Relaxed crystal structures

Ti9O17 (P-1), relaxed in r2SCAN:
{"group": "P-1", "cell": {"a": 5.521, "b": 7.124, "c": 14.767, "alpha": 96.7, "beta": 90.75, "gamma": 108.47}, "sites": [["Ti", "1a", 0, 0, 0], ["Ti", "1c", 0, 0.5, 0], ["Ti", "2i", 0.1613, 0.3989, 0.7729], ["Ti", "2i", 0.1675, 0.9054, 0.7747], ["Ti", "2i", 0.2519, 0.4091, 0.3397], ["Ti", "2i", 0.2619, 0.9077, 0.342], ["Ti", "2i", 0.2946, 0.3098, 0.5407], ["Ti", "2i", 0.3062, 0.8123, 0.5454], ["Ti", "2i", 0.4096, 0.7939, 0.1129], ["Ti", "2i", 0.4213, 0.2975, 0.1135], ["O", "2i", 0.0459, 0.8223, 0.4564], ["O", "2i", 0.0466, 0.1129, 0.7279], ["O", "2i", 0.0596, 0.6363, 0.1274], ["O", "2i", 0.1029, 0.7595, 0.6417], ["O", "2i", 0.1249, 0.287, 0.038], ["O", "2i", 0.1406, 0.6136, 0.3076], ["O", "2i", 0.1964, 0.2615, 0.2247], ["O", "2i", 0.2248, 0.0341, 0.8939], ["O", "2i", 0.2836, 0.6857, 0.8057], ["O", "2i", 0.2925, 0.0123, 0.0795], ["O", "2i", 0.2936, 0.5373, 0.4787], ["O", "2i", 0.3515, 0.1911, 0.4063], ["O", "2i", 0.3611, 0.6672, 0.9897], ["O", "2i", 0.3841, 0.4484, 0.6575], ["O", "2i", 0.4563, 0.1075, 0.57], ["O", "2i", 0.4591, 0.4126, 0.8446], ["O", "2i", 0.4817, 0.943, 0.2442]]}

Ti6O11 (P-1), relaxed in r2SCAN:
{"group": "P-1", "cell": {"a": 5.553, "b": 7.12, "c": 9.729, "alpha": 89.85, "beta": 79.42, "gamma": 71.43}, "sites": [["Ti", "2i", 0.1735, 0.3061, 0.0697], ["Ti", "2i", 0.1878, 0.8042, 0.0623], ["Ti", "2i", 0.2248, 0.3632, 0.4175], ["Ti", "2i", 0.2318, 0.8577, 0.415], ["Ti", "2i", 0.3054, 0.4296, 0.7606], ["Ti", "2i", 0.3123, 0.9312, 0.7556], ["O", "2i", 0.0146, 0.5974, 0.1074], ["O", "2i", 0.0544, 0.9264, 0.2422], ["O", "2i", 0.0978, 0.1402, 0.4739], ["O", "2i", 0.1245, 0.4827, 0.6101], ["O", "2i", 0.1868, 0.7044, 0.8568], ["O", "2i", 0.2124, 0.042, 0.9665], ["O", "2i", 0.3419, 0.2362, 0.2172], ["O", "2i", 0.3604, 0.5792, 0.348], ["O", "2i", 0.4039, 0.8014, 0.5766], ["O", "2i", 0.4363, 0.1414, 0.7027], ["O", "2i", 0.4716, 0.3277, 0.9344]]}

Ti7O13 (P-1), relaxed in r2SCAN:
{"group": "P-1", "cell": {"a": 5.539, "b": 7.12, "c": 11.322, "alpha": 83.77, "beta": 89.17, "gamma": 71.5}, "sites": [["Ti", "1a", 0, 0, 0], ["Ti", "1c", 0, 0.5, 0], ["Ti", "2i", 0.2024, 0.2892, 0.5588], ["Ti", "2i", 0.2129, 0.7892, 0.5529], ["Ti", "2i", 0.2078, 0.4886, 0.2956], ["Ti", "2i", 0.2159, 0.99, 0.2917], ["Ti", "2i", 0.3878, 0.2642, 0.8559], ["Ti", "2i", 0.3949, 0.7596, 0.8527], ["O", "2i", 0.0331, 0.4237, 0.8318], ["O", "2i", 0.0573, 0.5716, 0.5908], ["O", "2i", 0.1138, 0.7331, 0.9481], ["O", "2i", 0.1298, 0.739, 0.3782], ["O", "2i", 0.1489, 0.8674, 0.7053], ["O", "2i", 0.201, 0.0489, 0.4719], ["O", "2i", 0.2424, 0.9041, 0.1411], ["O", "2i", 0.2817, 0.0268, 0.8997], ["O", "2i", 0.3183, 0.2133, 0.2488], ["O", "2i", 0.366, 0.331, 0.0139], ["O", "2i", 0.4273, 0.1853, 0.6844], ["O", "2i", 0.4459, 0.3442, 0.4437], ["O", "2i", 0.5002, 0.4956, 0.7957]]}

Ti19O30 (P1), relaxed in r2SCAN:
{"group": "P1", "cell": {"a": 5.075, "b": 5.446, "c": 21.031, "alpha": 94.46, "beta": 89.99, "gamma": 117.72}, "sites": [["Ti", "1a", 0, 0, 0], ["Ti", "1a", 0.0188, 0.0697, 0.8664], ["Ti", "1a", 0.0961, 0.1939, 0.3011], ["Ti", "1a", 0.1313, 0.2627, 0.1628], ["Ti", "1a", 0.1967, 0.3959, 0.6033], ["Ti", "1a", 0.2312, 0.4633, 0.4641], ["Ti", "1a", 0.3272, 0.6543, 0.7697], ["Ti", "1a", 0.3954, 0.7951, 0.2006], ["Ti", "1a", 0.431, 0.849, 0.0606], ["Ti", "1a", 0.4954, 0.9932, 0.5018], ["Ti", "1a", 0.531, 0.0639, 0.3635], ["Ti", "1a", 0.5983, 0.1928, 0.8013], ["Ti", "1a", 0.6297, 0.2606, 0.6637], ["Ti", "1a", 0.6973, 0.3922, 0.0988], ["Ti", "1a", 0.7252, 0.4607, 0.9542], ["Ti", "1a", 0.7956, 0.5931, 0.4012], ["Ti", "1a", 0.8311, 0.6637, 0.2625], ["Ti", "1a", 0.8974, 0.7954, 0.7035], ["Ti", "1a", 0.93, 0.8626, 0.5642], ["O", "1a", 0.0005, 0.6615, 0.0439], ["O", "1a", 0.0128, 0.7948, 0.9183], ["O", "1a", 0.0227, 0.3817, 0.8158], ["O", "1a", 0.0763, 0.5265, 0.6836], ["O", "1a", 0.1505, 0.934, 0.783], ["O", "1a", 0.175, 0.6655, 0.5458], ["O", "1a", 0.1878, 0.064, 0.6456], ["O", "1a", 0.2377, 0.7911, 0.4198], ["O", "1a", 0.2513, 0.1914, 0.5204], ["O", "1a", 0.278, 0.9291, 0.2824], ["O", "1a", 0.3484, 0.3285, 0.3825], ["O", "1a", 0.3798, 0.0674, 0.1441], ["O", "1a", 0.3887, 0.4662, 0.2449], ["O", "1a", 0.4373, 0.1828, 0.0181], ["O", "1a", 0.4557, 0.5912, 0.1203], ["O", "1a", 0.4707, 0.2997, 0.8807], ["O", "1a", 0.5693, 0.7109, 0.9918], ["O", "1a", 0.5744, 0.4637, 0.7445], ["O", "1a", 0.619, 0.8711, 0.8376], ["O", "1a", 0.6395, 0.5915, 0.6202], ["O", "1a", 0.6394, 0.9832, 0.7181], ["O", "1a", 0.678, 0.7281, 0.4825], ["O", "1a", 0.75, 0.1291, 0.5823], ["O", "1a", 0.775, 0.8654, 0.3449], ["O", "1a", 0.789, 0.2655, 0.4453], ["O", "1a", 0.838, 0.9926, 0.2194], ["O", "1a", 0.8519, 0.3918, 0.3193], ["O", "1a", 0.8801, 0.1284, 0.0822], ["O", "1a", 0.9436, 0.2437, 0.9462], ["O", "1a", 0.949, 0.5297, 0.1814]]}

Ti4O (R-3), relaxed in r2SCAN:
{"group": "R-3", "cell": {"a": 5.118, "c": 28.46}, "sites": [["Ti", "18f", 0.0023, 0.3305, 0.2065], ["Ti", "18f", 0.0018, 0.3427, 0.3747], ["O", "3a", 0, 0, 0], ["O", "6c", 0, 0, 0.2493]]}
